Relaxed structures from a DFT study of an N vacancy near the interface of Al2O3 on GaN(0001)

They can include metastable forms and reference structures, such as a clean host or a free molecule. Learned potentials proposed many of the starting structures, and made any amorphous part.

A periodic cell (Al52Ga75H4N74O79, charge +2, net moment 1 μB), relaxed in HSE06:
284
Lattice="11.4785 0 0 -0.4415 11.47 0 -0.3313 -0.3754 23.6772" pbc="T T T"
N 0.79 10.089 0.038
N 8.74 2.453 0.108
N 2.523 4.005 0.07
N 10.955 4.785 0.107
N 7.854 5.499 0.098
N 6.535 0.175 0.234
N 0.333 1.689 0.189
N 4.737 6.269 0.167
N 6.958 8.562 0.154
N 3.9 9.366 0.182
N 1.678 7.064 0.253
N 10.042 7.837 0.292
N 9.152 10.89 0.277
Ga 7.34 3.712 0.613
Ga 5.149 1.478 0.66
Ga 2.156 2.195 0.685
Ga 10.477 3.01 0.75
Ga 4.301 4.469 0.732
Ga 6.529 6.77 0.726
Ga 2.54 10.629 0.728
Ga 8.298 0.726 0.838
Ga 1.226 5.242 0.779
Ga 9.601 6.011 0.753
Ga 3.471 7.581 0.804
Ga 0.342 8.363 0.821
Ga 5.658 9.834 0.814
Ga 10.964 11.339 0.784
Ga 8.682 9.091 0.869
N 5.181 1.44 2.664
N 2.11 2.204 2.667
N 10.501 2.975 2.715
N 7.388 3.702 2.679
N 4.303 4.492 2.71
N 1.223 5.265 2.735
N 6.516 6.797 2.742
N 2.538 10.622 2.703
N 10.952 11.377 2.734
N 8.287 0.691 2.774
N 9.62 6.018 2.762
N 3.433 7.565 2.753
N 0.349 8.331 2.766
N 8.721 9.092 2.803
N 5.646 9.855 2.76
Ga 7.834 5.489 3.038
Ga 3.425 0.934 3.328
Ga 0.356 1.695 3.347
Ga 5.618 3.209 3.311
Ga 2.542 3.973 3.345
Ga 4.741 6.27 3.339
Ga 6.505 0.188 3.353
Ga 8.74 2.472 3.351
Ga 10.952 4.738 3.369
Ga 1.668 7.045 3.378
Ga 10.059 7.819 3.371
Ga 6.958 8.586 3.387
Ga 3.863 9.361 3.36
Ga 0.795 10.117 3.388
Ga 9.183 10.888 3.384
N 6.522 0.19 5.31
N 3.42 0.939 5.294
N 0.345 1.697 5.311
N 8.749 2.479 5.316
N 5.641 3.234 5.282
N 2.543 3.981 5.311
N 10.941 4.742 5.332
N 4.758 6.283 5.302
N 1.658 7.039 5.334
N 10.055 7.811 5.331
N 6.976 8.59 5.337
N 3.867 9.357 5.318
N 0.783 10.111 5.337
N 9.189 10.878 5.338
Ga 4.305 4.496 5.937
Ga -0.083 -0.08 5.995
Ga 8.294 0.656 5.966
Ga 5.168 1.428 5.951
Ga 2.101 2.198 5.976
Ga 10.521 2.954 5.994
Ga 7.364 3.569 6.007
Ga 1.255 5.256 5.995
Ga 9.803 6.078 6.043
Ga 6.397 6.923 6.013
Ga 3.408 7.583 5.956
Ga 0.368 8.343 5.992
Ga 8.751 9.103 5.988
Ga 5.619 9.894 5.961
Ga 2.542 10.633 5.974
N -0.071 -0.094 7.946
N 8.296 0.674 7.909
N 5.178 1.454 7.888
N 2.098 2.201 7.931
N 10.523 2.953 7.94
N 7.416 3.746 7.894
N 4.311 4.512 7.868
N 9.611 6.022 7.924
N 6.543 6.813 7.894
N 3.429 7.572 7.896
N 0.348 8.313 7.936
N 8.768 9.093 7.924
N 5.636 9.881 7.898
N 2.536 10.629 7.917
N 1.216 5.261 7.955
Ga 5.616 3.233 8.521
Ga 4.75 6.292 8.512
Ga 6.987 8.64 8.538
Ga 3.864 9.367 8.548
Ga 6.513 0.206 8.562
Ga 3.42 0.93 8.591
Ga 0.358 1.665 8.644
Ga 8.756 2.443 8.559
Ga 2.567 3.974 8.556
Ga 10.92 4.733 8.608
Ga 7.845 5.53 8.57
Ga 1.677 7.057 8.589
Ga 10.073 7.812 8.613
Ga 0.795 10.088 8.624
Ga 9.203 10.886 8.591
N 5.637 3.26 10.427
N 4.788 6.321 10.416
N 6.492 0.251 10.497
N 3.401 0.929 10.536
N 8.745 2.461 10.476
N 2.604 3.979 10.506
N 7.819 5.537 10.51
N 10.073 7.756 10.545
N 6.993 8.67 10.451
N 3.856 9.378 10.477
N 9.222 10.889 10.528
N 0.349 1.639 10.628
N 10.879 4.747 10.559
N 1.703 7.032 10.558
N 0.806 10.019 10.579
Ga 1.231 5.221 11.02
Ga 7.395 3.722 11.06
Ga 4.38 4.556 11.087
Ga 6.516 6.873 11.085
Ga 3.495 7.593 11.095
Ga 8.777 9.116 11.11
Ga 5.631 9.927 11.071
Ga 8.282 0.675 11.178
Ga 5.151 1.522 11.169
Ga 2.128 2.216 11.218
Ga 10.479 2.929 11.162
Ga 2.542 10.616 11.217
Ga 9.539 6.025 11.29
Ga 0.346 8.24 11.27
Ga -0.504 11.272 11.31
H 8.32 0.638 12.714
O 1.097 5.038 12.841
O 6.603 7.398 12.836
O 4.801 1.944 12.927
O 7.319 3.373 12.87
O 4.775 4.781 12.919
O 3.9 7.511 12.884
O 9.089 8.966 12.926
O 5.335 10.001 12.878
O 1.836 2.467 13.047
O 10.392 3.012 13.081
O 9.04 6.136 13.131
O -0.237 10.715 13.098
O 2.561 10.837 13.092
O 0.234 7.854 13.162
Al 5.601 3.303 13.749
Al 8.157 7.679 13.68
Al 0.505 3.601 13.8
Al 5.309 8.391 13.815
Al 8.718 2.905 13.897
Al 4.044 6.078 13.918
Al 4.166 10.895 13.945
Al 0.845 6.384 13.951
Al 10.581 9.212 14.082
Al 1.137 11.138 14.323
Al 2.832 2.399 14.537
O 8.66 1.329 14.749
O -0.284 5.232 14.826
O 2.444 6.2 14.754
Al 9.344 5.739 14.918
O 6.976 8.628 14.854
O 5.534 0.479 15.004
O 4.121 3.584 14.993
O 4.262 9.425 14.975
O 5.096 6.87 15.058
O 9.642 7.624 15.101
O 3.046 0.742 15.214
O 0.426 0.78 15.198
O 6.666 2.978 15.214
O 8.976 4.026 15.183
O 0.708 9.615 15.233
O 9.451 10.253 15.221
Al 10.151 0.509 15.38
O 1.352 3.147 15.361
Al 7.028 1.172 15.585
O 7.537 5.952 15.661
Al 7.97 9.646 15.941
Al 6.51 7.33 16.127
Al 7.463 4.228 16.282
Al 4.506 0.842 16.494
Al 2.436 6.5 16.501
Al 0.624 1.99 16.647
Al -0.142 5.083 16.629
O 7.259 11.098 16.552
Al 4.336 3.958 16.721
Al 4.079 9.164 16.663
O 10.328 1.474 16.839
O 2.601 8.22 16.847
O 0.752 6.535 16.858
Al 0.974 9.066 16.885
O 9.743 5.825 16.964
Al 9.614 7.608 17.022
O 7.971 8.282 17.084
O 6.149 1.441 17.197
O 3.81 2.364 17.277
O 5.914 4.522 17.352
O 3.222 5.213 17.415
O 5.332 8.057 17.354
O 10.762 8.894 17.438
O 0.02 3.585 17.52
O 3.98 10.758 17.462
O 8.498 3.829 17.773
Al 9.535 2.458 18.032
Al 7.138 0.362 18.068
O 1.51 1.418 18.144
O 1.545 9.847 18.47
Al 9.062 5.36 18.695
O 8.485 1.178 18.757
Al 3.268 2.313 18.953
O 9.69 7.205 19.007
Al 5.067 7.683 19.065
Al 10.278 9.321 19.109
Al 1.531 -0.025 19.204
Al 5.88 4.638 19.167
O 5.905 10.793 19.249
O -0.633 11.034 19.302
Al 0.306 3.464 19.381
O 2.133 3.681 19.375
Al 2.921 5.324 19.37
O 4.645 6.014 19.427
O 3.741 8.814 19.439
O 8.688 10.121 19.385
Al 4.088 10.654 19.356
O 10.543 2.207 19.5
O 10.69 4.949 19.492
O 1.657 6.644 19.452
O 3.387 0.601 19.605
Al 1.933 8.447 19.648
Al 9.857 0.505 19.678
O 4.801 3.281 19.667
O 7.519 5.203 19.7
Al -0.207 6.669 19.82
O 6.49 8.099 19.948
Al 7.11 9.69 19.867
O 0.101 8.508 20.085
O 1.575 -0.285 21.137
O 0.529 3.607 21.316
O 3.036 5.143 21.305
O 3.975 10.625 21.327
O 9.317 0.635 21.414
O 6.724 2.102 21.362
Al 5.225 2.947 21.524
O 2.029 8.645 21.471
O 3.408 2.284 21.556
O 8.944 3.866 21.596
O 5.802 4.773 21.561
Al 7.59 5.129 21.605
O 10.781 6.327 21.568
O 7.237 9.756 21.641
Al 3.161 0.456 21.66
O 8.009 6.909 21.745
Al 2.232 3.64 21.841
O 4.826 7.643 21.755
O 10.025 9.262 21.757
Al 0.471 9.59 21.756
Al 8.343 2.133 21.887
Al 10.603 4.523 21.876
Al 6.624 8.071 21.877
Al 4.47 5.899 21.969
Al 3.656 9.005 21.993
Al 9.621 7.531 22.134
Al 8.762 10.478 22.128
H -0.019 1.294 22.847
H 6.238 -0.234 22.892
H 1.342 6.72 22.912
N 3.086 0.512 23.65
N 5.246 2.861 23.66

A periodic cell (Al52Ga75H4N74O79, charge +1), relaxed in HSE06:
284
Lattice="11.4785 0 0 -0.4415 11.47 0 -0.3313 -0.3754 23.6772" pbc="T T T"
N 0.791 10.088 0.042
N 8.737 2.459 0.122
N 2.522 4.006 0.077
N 10.949 4.788 0.128
N 7.857 5.498 0.062
N 6.536 0.172 0.239
N 0.333 1.689 0.195
N 4.746 6.267 0.179
N 6.96 8.554 0.162
N 3.902 9.366 0.188
N 1.681 7.064 0.259
N 10.041 7.83 0.302
N 9.152 10.891 0.283
Ga 5.154 1.482 0.671
Ga 2.157 2.196 0.696
Ga 7.348 3.735 0.657
Ga 4.304 4.469 0.746
Ga 2.542 10.628 0.738
Ga 8.297 0.73 0.849
Ga 10.475 3.009 0.766
Ga 1.223 5.244 0.795
Ga 9.575 6.004 0.794
Ga 6.55 6.752 0.762
Ga 3.477 7.577 0.816
Ga 0.341 8.359 0.832
Ga 5.663 9.829 0.824
Ga 10.964 11.338 0.794
Ga 8.683 9.088 0.881
N 5.185 1.443 2.668
N 2.112 2.204 2.672
N 10.502 2.975 2.722
N 7.394 3.729 2.695
N 4.302 4.492 2.715
N 1.222 5.266 2.744
N 2.54 10.623 2.709
N 10.953 11.376 2.739
N 8.287 0.696 2.78
N 9.603 6.015 2.777
N 6.531 6.786 2.754
N 3.437 7.564 2.759
N 0.35 8.33 2.772
N 8.723 9.095 2.808
N 5.648 9.854 2.765
Ga 3.43 0.937 3.339
Ga 5.627 3.214 3.326
Ga 7.834 5.495 3.297
Ga 6.507 0.187 3.364
Ga 0.356 1.697 3.354
Ga 8.734 2.482 3.364
Ga 2.542 3.976 3.355
Ga 10.946 4.744 3.382
Ga 4.751 6.27 3.353
Ga 1.671 7.045 3.39
Ga 10.058 7.815 3.385
Ga 6.959 8.579 3.4
Ga 3.867 9.36 3.369
Ga 0.796 10.115 3.398
Ga 9.182 10.89 3.394
N 6.522 0.18 5.315
N 3.428 0.941 5.301
N 0.347 1.696 5.314
N 8.739 2.495 5.323
N 5.653 3.241 5.29
N 2.535 3.985 5.316
N 10.925 4.752 5.338
N 4.777 6.282 5.309
N 1.668 7.04 5.34
N 10.05 7.8 5.338
N 6.978 8.569 5.344
N 3.87 9.355 5.321
N 0.782 10.104 5.344
N 9.184 10.888 5.344
Ga 5.189 1.444 5.949
Ga 7.405 3.742 5.947
Ga 4.307 4.497 5.929
Ga -0.085 -0.082 5.995
Ga 8.287 0.685 5.964
Ga 2.104 2.2 5.976
Ga 10.515 2.959 5.984
Ga 1.229 5.263 5.992
Ga 9.64 6.034 5.983
Ga 6.524 6.8 5.955
Ga 3.434 7.572 5.955
Ga 0.354 8.323 5.99
Ga 8.748 9.102 5.979
Ga 5.632 9.869 5.96
Ga 2.546 10.631 5.974
N -0.071 -0.093 7.947
N 8.296 0.677 7.909
N 5.18 1.454 7.89
N 2.098 2.201 7.933
N 10.523 2.954 7.936
N 7.418 3.758 7.879
N 4.311 4.512 7.865
N 9.6 6.021 7.908
N 6.551 6.806 7.88
N 3.431 7.573 7.897
N 0.349 8.312 7.937
N 8.768 9.095 7.921
N 5.637 9.88 7.9
N 2.536 10.63 7.919
N 1.215 5.262 7.956
Ga 8.744 2.457 8.536
Ga 5.631 3.238 8.499
Ga 2.569 3.977 8.547
Ga 4.766 6.297 8.49
Ga 6.984 8.623 8.516
Ga 3.866 9.366 8.541
Ga 6.515 0.204 8.554
Ga 3.424 0.933 8.584
Ga 0.354 1.669 8.635
Ga 10.91 4.744 8.584
Ga 7.845 5.53 8.574
Ga 1.68 7.057 8.579
Ga 10.069 7.799 8.589
Ga 0.794 10.086 8.616
Ga 9.199 10.886 8.581
N 5.638 3.26 10.418
N 4.79 6.322 10.406
N 6.993 8.668 10.44
N 6.492 0.25 10.495
N 3.401 0.93 10.535
N 8.742 2.464 10.464
N 2.603 3.98 10.502
N 10.877 4.749 10.548
N 7.818 5.537 10.519
N 10.073 7.754 10.534
N 3.856 9.379 10.476
N 9.221 10.889 10.523
N 0.348 1.64 10.625
N 1.703 7.032 10.556
N 0.806 10.021 10.576
Ga 1.227 5.22 11.008
Ga 10.476 2.933 11.145
Ga 7.394 3.721 11.053
Ga 4.381 4.558 11.072
Ga 6.516 6.875 11.075
Ga 3.496 7.59 11.083
Ga 8.777 9.113 11.094
Ga 5.634 9.925 11.06
Ga 8.284 0.679 11.165
Ga 5.153 1.524 11.16
Ga 2.127 2.218 11.209
Ga 2.542 10.617 11.211
Ga 9.539 6.025 11.28
Ga 0.344 8.239 11.256
Ga -0.505 11.273 11.301
H 8.328 0.653 12.703
O 1.091 5.037 12.834
O 6.6 7.397 12.831
O 4.808 1.939 12.926
O 7.318 3.375 12.869
O 4.768 4.777 12.914
O 3.898 7.51 12.878
O 9.088 8.966 12.918
O 5.338 9.999 12.872
O 1.838 2.468 13.044
O 10.391 3.012 13.075
O 9.04 6.139 13.131
O -0.237 10.716 13.094
O 2.562 10.839 13.093
O 0.232 7.856 13.159
Al 5.601 3.304 13.743
Al 8.156 7.681 13.668
Al 0.505 3.598 13.79
Al 5.307 8.388 13.806
Al 8.72 2.905 13.888
Al 4.04 6.077 13.911
Al 0.84 6.383 13.943
Al 4.171 10.894 13.937
Al 10.58 9.213 14.071
Al 1.136 11.139 14.317
Al 2.83 2.403 14.535
O 8.657 1.332 14.749
O -0.287 5.236 14.826
O 2.439 6.201 14.75
O 6.976 8.626 14.85
Al 9.341 5.741 14.915
O 5.531 0.476 15.006
O 4.12 3.584 14.996
O 4.263 9.424 14.971
O 5.093 6.868 15.054
O 9.641 7.627 15.101
O 3.042 0.749 15.219
O 0.422 0.782 15.189
O 6.659 2.979 15.217
O 8.972 4.026 15.179
O 0.708 9.62 15.233
O 9.449 10.253 15.214
Al 10.148 0.509 15.374
O 1.348 3.148 15.357
Al 7.024 1.174 15.584
O 7.532 5.949 15.664
Al 7.971 9.644 15.935
Al 6.507 7.33 16.122
Al 7.462 4.226 16.284
Al 4.501 0.842 16.495
Al 2.432 6.497 16.499
O 7.259 11.096 16.549
Al 0.624 1.986 16.643
Al -0.149 5.08 16.63
Al 4.34 3.958 16.724
Al 4.077 9.163 16.659
O 10.327 1.468 16.836
O 2.597 8.22 16.841
O 0.751 6.526 16.867
Al 0.972 9.074 16.885
O 9.738 5.827 16.963
Al 9.614 7.61 17.021
O 7.97 8.283 17.081
O 6.149 1.436 17.198
O 3.813 2.365 17.284
O 5.917 4.518 17.363
O 3.223 5.213 17.412
O 5.33 8.057 17.351
O 10.762 8.898 17.439
O 0.014 3.578 17.516
O 3.978 10.756 17.461
O 8.502 3.826 17.773
Al 9.543 2.457 18.031
Al 7.141 0.359 18.067
O 1.507 1.409 18.136
O 1.544 9.847 18.473
Al 9.06 5.359 18.699
O 8.489 1.176 18.754
Al 3.281 2.318 18.966
O 9.69 7.213 19.005
Al 5.066 7.682 19.064
Al 10.272 9.314 19.115
Al 1.528 -0.024 19.206
Al 5.884 4.639 19.184
O 5.904 10.793 19.249
O -0.636 11.029 19.309
Al 0.304 3.471 19.385
O 2.132 3.681 19.372
Al 2.923 5.325 19.375
O 4.644 6.014 19.42
O 3.739 8.814 19.432
O 8.684 10.12 19.387
Al 4.086 10.653 19.357
O 10.548 2.205 19.501
O 10.696 4.957 19.472
O 1.66 6.645 19.457
O 3.387 0.602 19.605
Al 9.855 0.506 19.685
O 4.801 3.278 19.674
O 7.526 5.2 19.708
Al 1.933 8.448 19.652
Al -0.208 6.669 19.823
Al 7.107 9.691 19.876
O 6.485 8.101 19.95
O 0.101 8.506 20.088
O 1.575 -0.285 21.14
O 0.529 3.62 21.319
O 3.041 5.142 21.309
O 3.972 10.623 21.327
O 9.313 0.634 21.419
O 6.726 2.101 21.363
Al 5.23 2.948 21.544
O 2.03 8.648 21.474
O 3.405 2.285 21.559
O 8.953 3.861 21.598
O 5.8 4.775 21.551
Al 7.594 5.129 21.638
O 10.776 6.322 21.568
O 7.234 9.756 21.647
Al 3.16 0.455 21.67
O 8.012 6.916 21.74
O 4.824 7.642 21.757
O 10.024 9.259 21.761
Al 0.471 9.59 21.765
Al 8.34 2.136 21.905
Al 2.232 3.644 21.854
Al 10.602 4.522 21.909
Al 6.624 8.068 21.89
Al 4.473 5.898 21.987
Al 3.656 9.005 22.004
Al 9.621 7.526 22.148
Al 8.76 10.476 22.137
H 6.24 -0.235 22.897
H -0.02 1.294 22.853
H 1.346 6.718 22.918
N 3.089 0.512 23.654
N 5.255 2.865 23.667

A periodic cell (Al52Ga75H4N74O79, net moment 1 μB), relaxed in HSE06:
284
Lattice="11.4785 0 0 -0.4415 11.47 0 -0.3313 -0.3754 23.6772" pbc="T T T"
N 7.853 5.478 0.039
N 0.787 10.073 0.042
N 8.744 2.436 0.097
N 2.514 3.999 0.083
N 10.941 4.781 0.14
N 6.533 0.157 0.231
N 0.331 1.678 0.198
N 4.75 6.256 0.182
N 6.96 8.535 0.165
N 3.9 9.352 0.193
N 1.683 7.051 0.27
N 10.038 7.81 0.308
N 9.154 10.875 0.28
Ga 7.341 3.707 0.633
Ga 5.149 1.467 0.664
Ga 2.152 2.186 0.704
Ga 2.539 10.614 0.745
Ga 8.296 0.716 0.843
Ga 10.469 2.999 0.772
Ga 4.302 4.46 0.75
Ga 1.213 5.234 0.816
Ga 9.552 5.985 0.827
Ga 6.561 6.727 0.789
Ga 3.482 7.561 0.833
Ga 0.337 8.344 0.843
Ga 5.665 9.813 0.831
Ga 10.962 11.327 0.8
Ga 8.683 9.073 0.889
N 7.368 3.654 2.607
N 5.171 1.418 2.653
N 2.108 2.2 2.675
N 10.496 2.972 2.723
N 4.296 4.487 2.713
N 2.536 10.61 2.71
N 10.953 11.372 2.742
N 8.286 0.67 2.768
N 1.206 5.261 2.759
N 9.561 5.996 2.796
N 6.553 6.752 2.764
N 3.445 7.548 2.772
N 0.348 8.319 2.777
N 8.725 9.085 2.809
N 5.65 9.836 2.766
Ga 3.422 0.926 3.342
Ga 8.722 2.463 3.348
Ga 5.618 3.192 3.31
Ga 6.505 0.173 3.36
Ga 0.349 1.699 3.359
Ga 2.538 3.977 3.364
Ga 10.915 4.752 3.409
Ga 7.797 5.381 3.409
Ga 4.779 6.261 3.378
Ga 1.674 7.039 3.404
Ga 10.048 7.793 3.4
Ga 6.965 8.553 3.41
Ga 3.87 9.35 3.376
Ga 0.791 10.106 3.405
Ga 9.18 10.877 3.399
N 6.518 0.189 5.31
N 3.421 0.944 5.301
N 0.346 1.719 5.317
N 8.743 2.475 5.304
N 5.618 3.22 5.269
N 2.527 4.008 5.323
N 4.848 6.295 5.333
N 10.088 7.849 5.344
N 6.986 8.615 5.347
N 3.874 9.36 5.327
N 0.792 10.123 5.348
N 9.192 10.904 5.346
N 10.874 4.801 5.364
N 1.69 7.049 5.351
Ga 7.407 3.802 5.808
Ga 5.186 1.451 5.943
Ga 4.319 4.514 5.921
Ga -0.081 -0.063 5.992
Ga 8.286 0.695 5.956
Ga 2.106 2.217 5.972
Ga 10.499 2.989 5.974
Ga 1.198 5.281 5.994
Ga 9.526 6.114 6.016
Ga 6.666 6.808 5.986
Ga 3.473 7.565 5.957
Ga 0.371 8.337 5.993
Ga 8.762 9.12 5.979
Ga 5.639 9.879 5.959
Ga 2.551 10.637 5.976
N 7.425 3.795 7.806
N -0.065 -0.077 7.948
N 8.297 0.694 7.907
N 5.184 1.47 7.888
N 2.102 2.216 7.933
N 10.527 2.972 7.932
N 4.315 4.529 7.863
N 6.548 6.837 7.925
N 3.437 7.587 7.904
N 0.36 8.332 7.946
N 8.776 9.115 7.93
N 5.641 9.898 7.906
N 2.544 10.645 7.924
N 1.223 5.275 7.962
N 9.626 6.048 7.96
Ga 6.518 0.221 8.548
Ga 8.733 2.493 8.497
Ga 5.655 3.263 8.465
Ga 2.578 3.993 8.539
Ga 4.775 6.313 8.489
Ga 6.99 8.643 8.524
Ga 3.873 9.378 8.54
Ga 3.431 0.95 8.579
Ga 0.354 1.688 8.625
Ga 10.917 4.763 8.584
Ga 7.854 5.549 8.561
Ga 1.686 7.071 8.577
Ga 10.08 7.82 8.601
Ga 0.801 10.103 8.615
Ga 9.202 10.907 8.576
N 8.741 2.487 10.439
N 5.647 3.275 10.399
N 4.79 6.334 10.412
N 6.497 0.265 10.495
N 3.405 0.945 10.534
N 2.608 3.991 10.502
N 7.822 5.548 10.52
N 7 8.687 10.453
N 3.862 9.392 10.481
N 9.225 10.908 10.525
N 0.35 1.654 10.623
N 10.886 4.76 10.557
N 1.706 7.044 10.562
N 10.08 7.777 10.551
N 0.812 10.036 10.58
Ga 7.397 3.737 11.046
Ga 1.233 5.231 11.007
Ga 8.29 0.706 11.146
Ga 5.159 1.543 11.147
Ga 10.474 2.946 11.131
Ga 4.389 4.568 11.061
Ga 6.521 6.887 11.064
Ga 3.5 7.601 11.083
Ga 8.782 9.132 11.097
Ga 5.641 9.94 11.059
Ga 2.129 2.231 11.203
Ga 2.549 10.632 11.207
Ga 9.543 6.037 11.269
Ga 0.351 8.254 11.259
Ga -0.501 11.289 11.296
H 8.342 0.707 12.687
O 1.096 5.04 12.837
O 6.599 7.398 12.829
O 4.814 1.944 12.919
O 7.317 3.38 12.866
O 4.765 4.778 12.916
O 3.896 7.516 12.883
O 9.086 8.978 12.926
O 5.346 10.001 12.876
O 1.839 2.471 13.046
O 10.391 3.012 13.071
O 9.041 6.146 13.131
O -0.235 10.72 13.093
O 2.567 10.847 13.096
O 0.235 7.864 13.169
Al 5.601 3.308 13.737
Al 8.156 7.684 13.661
Al 0.503 3.599 13.785
Al 5.31 8.385 13.802
Al 8.721 2.902 13.877
Al 4.036 6.079 13.91
Al 0.837 6.384 13.943
Al 4.177 10.888 13.932
Al 10.581 9.217 14.068
Al 1.136 11.149 14.313
Al 2.825 2.41 14.54
O 8.651 1.332 14.75
O -0.293 5.237 14.825
O 2.435 6.203 14.753
Al 9.335 5.739 14.909
O 6.976 8.623 14.851
O 5.52 0.478 15.006
O 4.118 3.584 15.002
O 4.264 9.421 14.971
O 5.092 6.866 15.053
O 9.641 7.625 15.104
O 0.413 0.791 15.176
O 3.027 0.759 15.23
O 6.652 2.977 15.218
O 8.969 4.022 15.173
O 0.711 9.635 15.238
O 9.45 10.252 15.218
Al 10.143 0.508 15.368
O 1.34 3.154 15.36
Al 7.016 1.173 15.583
O 7.528 5.942 15.666
Al 7.971 9.639 15.936
Al 6.506 7.325 16.12
Al 7.461 4.22 16.286
Al 4.491 0.84 16.497
Al 2.425 6.487 16.503
O 7.251 11.089 16.544
Al 0.619 1.976 16.64
Al -0.159 5.063 16.628
Al 4.343 3.952 16.731
Al 4.072 9.154 16.658
O 10.324 1.446 16.84
O 2.588 8.214 16.837
O 0.749 6.497 16.884
Al 0.974 9.087 16.888
O 9.731 5.822 16.961
Al 9.616 7.604 17.017
O 7.971 8.277 17.081
O 6.144 1.43 17.199
O 3.81 2.362 17.293
O 5.327 8.05 17.349
O 5.919 4.509 17.374
O 3.227 5.209 17.412
O 10.767 8.89 17.437
O -0.011 3.557 17.513
O 3.973 10.749 17.457
O 8.504 3.816 17.77
Al 9.552 2.452 18.028
Al 7.14 0.353 18.066
O 1.498 1.394 18.129
O 1.547 9.844 18.474
O 8.489 1.171 18.749
Al 9.058 5.353 18.696
Al 3.284 2.315 18.98
O 9.693 7.216 19.002
Al 5.064 7.674 19.064
Al 10.265 9.292 19.117
Al 1.522 -0.032 19.206
Al 5.885 4.634 19.201
O 5.901 10.787 19.248
O -0.64 11.012 19.305
Al 0.298 3.467 19.388
O 2.123 3.676 19.358
Al 2.923 5.316 19.378
O 4.641 6.008 19.418
O 3.737 8.806 19.424
O 8.676 10.108 19.375
Al 4.081 10.645 19.356
O 10.55 2.193 19.504
O 10.7 4.957 19.451
O 1.665 6.638 19.461
O 3.382 0.592 19.6
Al 9.853 0.491 19.676
O 4.795 3.272 19.678
O 7.531 5.196 19.707
Al 1.933 8.441 19.654
Al -0.206 6.66 19.821
O 6.483 8.092 19.948
Al 7.103 9.682 19.877
O 0.105 8.495 20.085
O 1.568 -0.297 21.136
O 6.729 2.102 21.345
O 0.525 3.624 21.317
O 3.043 5.129 21.31
O 3.964 10.612 21.324
O 9.311 0.615 21.406
O 3.382 2.274 21.543
O 5.799 4.771 21.533
O 2.031 8.64 21.474
Al 5.226 2.938 21.553
O 8.96 3.851 21.588
O 10.774 6.309 21.564
O 7.232 9.745 21.646
Al 3.149 0.444 21.675
Al 7.596 5.12 21.651
O 8.013 6.91 21.733
O 4.821 7.634 21.754
O 10.022 9.242 21.753
Al 0.468 9.577 21.77
Al 8.345 2.124 21.892
Al 2.225 3.638 21.868
Al 10.599 4.515 21.932
Al 6.623 8.056 21.899
Al 4.474 5.888 21.995
Al 3.654 8.995 22.014
Al 8.761 10.462 22.138
Al 9.62 7.51 22.158
H 6.238 -0.256 22.89
H -0.023 1.283 22.856
H 1.351 6.702 22.929
N 5.236 2.85 23.633
N 3.08 0.499 23.65
